Relaxed surfaces of NbFe3Ni12 (Im-3m)

Miller indices refer to the conventional cell with roughly a = 7.1 Å. A slab's termination, or an adsorbate's site, needn't be the most stable one. Unless it was free, the lattice is the bulk crystal's, which may come from another functional.

A (111) slab (15 Fe, 5 Nb and 60 Ni atoms, net moment 78.5 μB), relaxed in r2SCAN:
80
Lattice="10.0352 0 0 5.0176 8.6907 0 0 0 23.0198" pbc="T T F"
Nb 0 0 7.362
Ni 3.746 2.163 7.409
Ni 6.29 2.163 7.409
Ni 5.018 4.366 7.409
Fe 5.018 0.025 7.454
Ni 8.784 2.208 7.48
Ni 11.286 2.208 7.48
Fe 2.531 4.333 7.454
Fe 7.505 4.333 7.454
Ni 10.035 4.335 7.473
Ni 6.304 6.503 7.48
Ni 8.772 6.523 7.473
Ni 11.299 6.523 7.473
Ni 13.766 6.503 7.48
Ni 7.556 8.67 7.48
Ni 12.515 8.67 7.48
Nb 5.018 2.897 9.383
Fe 10.035 2.906 9.433
Ni 8.764 5.06 9.439
Ni 11.307 5.06 9.439
Fe 7.535 7.238 9.433
Fe 12.536 7.238 9.433
Ni 10.035 7.262 9.439
Ni 1.253 0.723 9.47
Ni 3.744 0.704 9.487
Ni 6.292 0.704 9.487
Ni 8.782 0.723 9.47
Ni 2.481 2.89 9.487
Ni 7.554 2.89 9.487
Ni 3.755 5.097 9.487
Ni 6.28 5.097 9.487
Ni 5.018 7.244 9.47
Fe 2.509 1.448 11.51
Ni 5.018 1.436 11.539
Fe 7.526 1.448 11.51
Ni 10.035 1.461 11.481
Ni 3.752 3.627 11.539
Ni 6.283 3.627 11.539
Ni 8.768 3.6 11.51
Ni 11.302 3.6 11.51
Fe 5.018 5.794 11.51
Ni 7.502 5.794 11.51
Nb 10.035 5.794 11.51
Ni 12.569 5.794 11.51
Ni 6.283 7.96 11.481
Ni 8.768 7.988 11.51
Ni 11.302 7.988 11.51
Ni 13.788 7.96 11.481
Ni 2.536 0.007 13.532
Ni 7.499 0.007 13.532
Ni 1.274 2.193 13.532
Ni 3.765 2.174 13.55
Ni 6.271 2.174 13.55
Ni 8.761 2.193 13.532
Ni 5.018 4.344 13.55
Ni 3.755 6.491 13.532
Ni 6.28 6.491 13.532
Nb 0 0 13.636
Ni 10.035 4.326 13.581
Fe 7.535 4.35 13.587
Fe 12.536 4.35 13.587
Ni 8.764 6.528 13.581
Ni 11.307 6.528 13.581
Fe 10.035 8.681 13.587
Ni 3.766 0.689 15.539
Ni 6.269 0.689 15.539
Ni 2.48 2.918 15.539
Ni 7.556 2.918 15.539
Ni 3.731 5.085 15.539
Ni 6.304 5.085 15.539
Ni 8.772 5.064 15.547
Ni 11.299 5.064 15.547
Ni 10.035 7.253 15.547
Ni 1.272 0.734 15.611
Ni 8.763 0.734 15.611
Fe 10.035 2.872 15.566
Ni 5.018 7.222 15.611
Fe 7.505 7.255 15.566
Fe 12.566 7.255 15.566
Nb 5.018 2.897 15.658

A (110) slab (9 Fe, 3 Nb and 36 Ni atoms, net moment 47.8 μB), relaxed in r2SCAN with the first 16 atoms held:
48
Lattice="6.1453 0 0 -2.0484 5.7938 0 0 0 28.6208" pbc="T T F"
Fe 4.097 1.448 12.436
Ni 2.048 2.897 12.408
Fe 0 4.345 12.436
Ni 0 0 12.464
Ni 2.048 0.7 13.676
Ni -0.023 2.165 13.676
Ni 4.12 3.629 13.676
Ni 2.048 5.094 13.676
Fe 0 0 14.945
Ni 4.12 1.432 14.945
Nb 2.048 2.897 14.945
Ni -0.023 4.362 14.945
Ni 2.048 0.7 16.213
Ni -0.023 2.165 16.213
Ni 4.12 3.629 16.213
Ni 2.048 5.094 16.213
Ni 0 0 7.513
Fe 4.131 1.424 7.536
Fe -0.034 4.37 7.536
Ni 2.048 2.897 7.563
Ni 2.09 0.736 8.603
Ni -0.003 2.216 8.603
Ni 4.1 3.578 8.603
Ni 2.007 5.058 8.603
Nb 0 0 9.9
Ni 4.073 1.465 9.925
Fe 2.048 2.897 9.927
Ni 0.023 4.329 9.925
Ni 2.069 0.731 11.197
Ni 0 2.195 11.197
Ni 4.097 3.599 11.197
Ni 2.028 5.062 11.197
Ni 0 0 17.447
Fe 4.093 1.451 17.453
Ni 2.048 2.897 17.477
Fe 0.004 4.343 17.453
Ni 2.065 0.735 18.679
Ni 0.005 2.192 18.679
Ni 4.092 3.602 18.679
Ni 2.032 5.059 18.679
Ni 4.101 1.445 19.909
Ni -0.004 4.348 19.909
Fe 2.048 2.897 20.026
Nb 0 0 20.078
Ni 2.112 0.775 21.111
Ni 0.026 2.25 21.111
Ni 4.07 3.544 21.111
Ni 1.984 5.019 21.111

A (100) slab (9 Fe, 3 Nb and 36 Ni atoms, net moment 46.7 μB), relaxed in r2SCAN with the first 16 atoms held:
48
Lattice="7.096 0 0 0 7.096 0 0 0 23.6699" pbc="T T F"
Fe 0 0 10.938
Fe 3.548 0 10.938
Ni 1.754 1.754 10.938
Ni 5.342 1.754 10.938
Fe 0 3.548 10.938
Nb 3.548 3.548 10.938
Ni 1.754 5.342 10.938
Ni 5.342 5.342 10.938
Ni 1.794 0 12.692
Ni 5.302 0 12.692
Ni 0 1.794 12.692
Ni 3.548 1.754 12.732
Ni 1.754 3.548 12.732
Ni 5.342 3.548 12.732
Ni 0 5.302 12.692
Ni 3.548 5.342 12.732
Nb 0 0 7.282
Fe 3.548 0 7.336
Fe 0 3.548 7.336
Fe 3.548 3.548 7.393
Ni 1.785 1.785 7.513
Ni 5.311 1.785 7.513
Ni 1.785 5.311 7.513
Ni 5.311 5.311 7.513
Ni 1.77 0 9.163
Ni 5.326 0 9.163
Ni 3.548 1.742 9.153
Ni 0 1.77 9.163
Ni 1.742 3.548 9.153
Ni 5.354 3.548 9.153
Ni 0 5.326 9.163
Ni 3.548 5.354 9.153
Fe 3.548 0 14.542
Ni 1.798 1.798 14.475
Ni 5.298 1.798 14.475
Fe 0 3.548 14.542
Fe 3.548 3.548 14.478
Ni 1.798 5.298 14.475
Ni 5.298 5.298 14.475
Nb 0 0 14.584
Ni 3.548 1.807 16.14
Ni 1.807 3.548 16.14
Ni 5.289 3.548 16.14
Ni 3.548 5.289 16.14
Ni 1.833 0 16.214
Ni 5.263 0 16.214
Ni 0 1.833 16.214
Ni 0 5.263 16.214

A (211) slab (12 Fe, 4 Nb and 48 Ni atoms, net moment 63.4 μB), relaxed in r2SCAN with the first 24 atoms held:
64
Lattice="6.1453 0 0 0 10.0352 0 0 0 25.6679" pbc="T T F"
Fe 0 0 11.019
Ni 0 2.481 11.019
Nb 0 5.018 11.019
Ni 0 7.555 11.019
Ni 2.048 1.269 11.719
Ni 2.048 8.767 11.719
Ni 2.071 3.749 11.752
Ni 2.071 6.286 11.752
Ni 4.12 0 12.451
Fe 4.097 2.509 12.468
Ni 4.074 5.018 12.484
Fe 4.097 7.526 12.468
Ni 6.122 1.269 13.184
Ni 0 3.749 13.216
Ni 0 6.286 13.216
Ni 6.122 8.767 13.184
Nb 2.048 0 13.916
Ni 2.048 2.537 13.916
Fe 2.048 5.018 13.916
Ni 2.048 7.498 13.916
Ni 4.12 1.269 14.649
Ni 4.097 3.749 14.616
Ni 4.097 6.286 14.616
Ni 4.12 8.767 14.649
Ni 2.041 1.304 7.549
Ni 2.041 8.731 7.549
Ni 2.171 3.794 7.552
Ni 2.171 6.242 7.552
Nb 4.093 0 8.084
Ni 4.105 2.536 8.191
Fe 4.172 5.018 8.179
Ni 4.105 7.5 8.191
Ni 0.017 3.741 8.809
Ni 0.017 6.294 8.809
Ni 0 1.245 8.876
Ni 0 8.79 8.876
Ni 2.032 0 9.596
Fe 2.05 2.519 9.564
Ni 2.082 5.018 9.588
Fe 2.05 7.517 9.564
Ni 4.103 1.249 10.317
Ni 4.089 3.745 10.319
Ni 4.089 6.291 10.319
Ni 4.103 8.786 10.317
Ni 6.14 5.018 15.338
Ni 6.098 0 15.378
Fe 0.01 2.499 15.363
Fe 0.01 7.537 15.363
Ni 2.056 3.754 16.036
Ni 2.056 6.282 16.036
Ni 2.067 1.27 16.106
Ni 2.067 8.766 16.106
Ni 4.107 2.478 16.79
Ni 4.107 7.558 16.79
Fe 4.059 0 16.949
Nb 4.055 5.018 16.994
Ni 0.02 3.7 17.439
Ni 0.02 6.335 17.439
Ni 0 1.276 17.458
Ni 0 8.759 17.458
Ni 1.95 0 18.124
Fe 2.12 2.559 18.142
Ni 1.894 5.018 18.118
Fe 2.12 7.477 18.142
